Relaxed structures: Fm-3m Au(111) on R-3m B6P(0001)

4 cells of Au(111) on 1 of B6P(0001), with [01-1] along [11-20]; the film is strained by +2.7% and +2.7% in the plane and −3.5% along its normal. The learned potential PET-MAD placed the film on the substrate, for up to three pairs of terminations. DFT then relaxed up to 6 Å on each side of the interface, with the rest of the substrate held and the rest of the film rigid, and the same atoms of each slab alone.

The interface (20 Au, 60 B and 10 P atoms), relaxed in r2SCAN+rVV10:
90
Lattice="5.9723 0 0 -2.9861 5.1722 0 0 0 43.2" pbc="T T F"
B -2.175 4.709 6.846
B 0 0.937 6.854
B 2.179 4.708 6.85
P 2.985 1.721 7.006
B 1.473 0.852 7.748
B 2.989 3.469 7.743
B 4.499 0.851 7.75
B -0.001 1.648 8.41
B -1.56 4.348 8.403
B 1.56 4.348 8.405
P 0 3.45 8.955
B 0.932 0.535 9.443
B 5.039 0.537 9.444
B 2.987 4.093 9.44
B 2.04 1.177 10.607
B 3.93 1.177 10.607
B 2.985 2.813 10.605
P 0 3.447 11.182
B 2.986 0.114 11.654
B 1.591 2.529 11.654
B 4.381 2.529 11.654
B 1.591 0.919 12.326
B 4.381 0.919 12.326
B 2.986 3.335 12.326
P 0 0 12.84
B 2.986 0.641 13.378
B 2.049 2.265 13.378
B 3.924 2.265 13.378
B -0.938 2.907 14.54
B 0.938 2.907 14.54
B 0 4.531 14.54
P 0 0 15.078
B 0 1.837 15.591
B -1.395 4.253 15.591
B 1.395 4.253 15.591
B -1.395 2.643 16.264
B 1.395 2.643 16.264
B 0 5.059 16.264
P 2.986 1.724 16.778
B 0 2.365 17.316
B -0.937 3.989 17.316
B 0.937 3.989 17.316
B 0 1.083 18.478
B -2.049 4.631 18.478
B 2.049 4.631 18.478
P 2.986 1.724 19.016
B 1.395 0.805 19.529
B 4.577 0.805 19.529
B 2.986 3.562 19.529
B 0 1.611 20.202
B -1.591 4.367 20.202
B 1.591 4.367 20.202
P 0 3.448 20.706
B 0.938 0.541 21.255
B 5.034 0.542 21.255
B 2.986 4.09 21.255
B 2.05 1.185 22.425
B 3.924 1.185 22.426
B 2.987 2.806 22.426
P 0 3.45 22.944
B 2.986 0.098 23.477
B 1.577 2.539 23.474
B 4.396 2.54 23.478
B 1.561 0.905 24.124
B 4.409 0.904 24.126
B 2.984 3.37 24.125
P -0.001 0.002 24.717
B 2.984 0.728 25.132
B 2.11 2.231 25.134
B 3.849 2.226 25.132
Au 0.001 0 27.109
Au -1.431 2.632 27.099
Au 1.405 2.638 27.092
Au -0.008 5.098 27.1
Au 1.486 0.862 29.43
Au 4.486 0.86 29.434
Au 2.985 3.457 29.43
Au 0 3.451 29.456
Au 0.009 1.722 31.725
Au 2.995 1.722 31.725
Au -1.484 4.308 31.725
Au 1.502 4.308 31.725
Au -1.482 2.582 34.007
Au 1.504 2.582 34.007
Au -2.975 5.168 34.007
Au 0.011 5.168 34.007
Au 1.503 0.859 36.336
Au 4.489 0.859 36.336
Au 0.01 3.445 36.336
Au 2.996 3.445 36.336

The slab of R-3m B6P(0001) alone (60 B and 10 P atoms), relaxed in r2SCAN+rVV10:
70
Lattice="5.9723 0 0 -2.9861 5.1722 0 0 0 32" pbc="T T F"
B 0 0.937 6.928
B -2.175 4.709 6.92
B 2.179 4.708 6.925
P 2.985 1.721 7.08
B 1.473 0.852 7.823
B 4.499 0.851 7.824
B 2.989 3.469 7.817
B -0.001 1.648 8.485
B -1.56 4.348 8.477
B 1.56 4.348 8.479
P 0 3.45 9.029
B 0.932 0.535 9.518
B 5.039 0.537 9.519
B 2.987 4.093 9.514
B 2.04 1.177 10.681
B 3.93 1.177 10.681
B 2.985 2.813 10.679
P 0 3.447 11.256
B 2.986 0.114 11.728
B 1.591 2.529 11.728
B 4.381 2.529 11.728
B 1.591 0.919 12.401
B 4.381 0.919 12.401
B 2.986 3.335 12.401
P 0 0 12.914
B 2.986 0.641 13.452
B 2.049 2.265 13.452
B 3.924 2.265 13.452
B -0.938 2.907 14.614
B 0.938 2.907 14.614
B 0 4.531 14.614
P 0 0 15.152
B 0 1.837 15.666
B -1.395 4.253 15.666
B 1.395 4.253 15.666
B -1.395 2.643 16.338
B 1.395 2.643 16.338
B 0 5.059 16.338
P 2.986 1.724 16.852
B 0 2.365 17.39
B -0.937 3.989 17.39
B 0.937 3.989 17.39
B 0 1.083 18.552
B -2.049 4.631 18.552
B 2.049 4.631 18.552
P 2.986 1.724 19.09
B 1.395 0.805 19.604
B 4.577 0.805 19.604
B 2.986 3.562 19.604
B 0 1.611 20.276
B -1.591 4.367 20.276
B 1.591 4.367 20.276
P 0 3.448 20.77
B 0.938 0.541 21.333
B 5.034 0.541 21.333
B 2.986 4.089 21.333
B 2.058 1.188 22.498
B 3.915 1.188 22.498
B 2.986 2.797 22.498
P 0 3.448 22.994
B 2.986 0.08 23.538
B 1.562 2.546 23.539
B 4.41 2.546 23.539
B 1.518 0.877 24.2
B 4.454 0.877 24.2
B 2.986 3.419 24.201
P 0 0 24.927
B 2.986 0.808 25.105
B 2.193 2.182 25.106
B 3.779 2.182 25.106

The strained slab of Fm-3m Au(111) alone (20 Au atoms), relaxed in r2SCAN+rVV10:
20
Lattice="5.9723 0 0 -2.9861 5.1722 0 0 0 22.4" pbc="T T F"
Au -1.483 2.585 6.626
Au 1.503 2.585 6.626
Au -2.977 5.171 6.626
Au 0.01 5.171 6.626
Au 1.491 0.868 8.927
Au 4.477 0.868 8.927
Au -0.002 3.454 8.927
Au 2.984 3.454 8.927
Au 0.003 1.728 11.198
Au 2.989 1.728 11.198
Au -1.49 4.314 11.198
Au 1.496 4.314 11.198
Au 0.005 0.003 13.48
Au 2.991 0.003 13.48
Au -1.488 2.589 13.48
Au 1.498 2.589 13.48
Au 1.497 0.866 15.81
Au 4.483 0.866 15.81
Au 0.004 3.452 15.81
Au 2.99 3.452 15.81
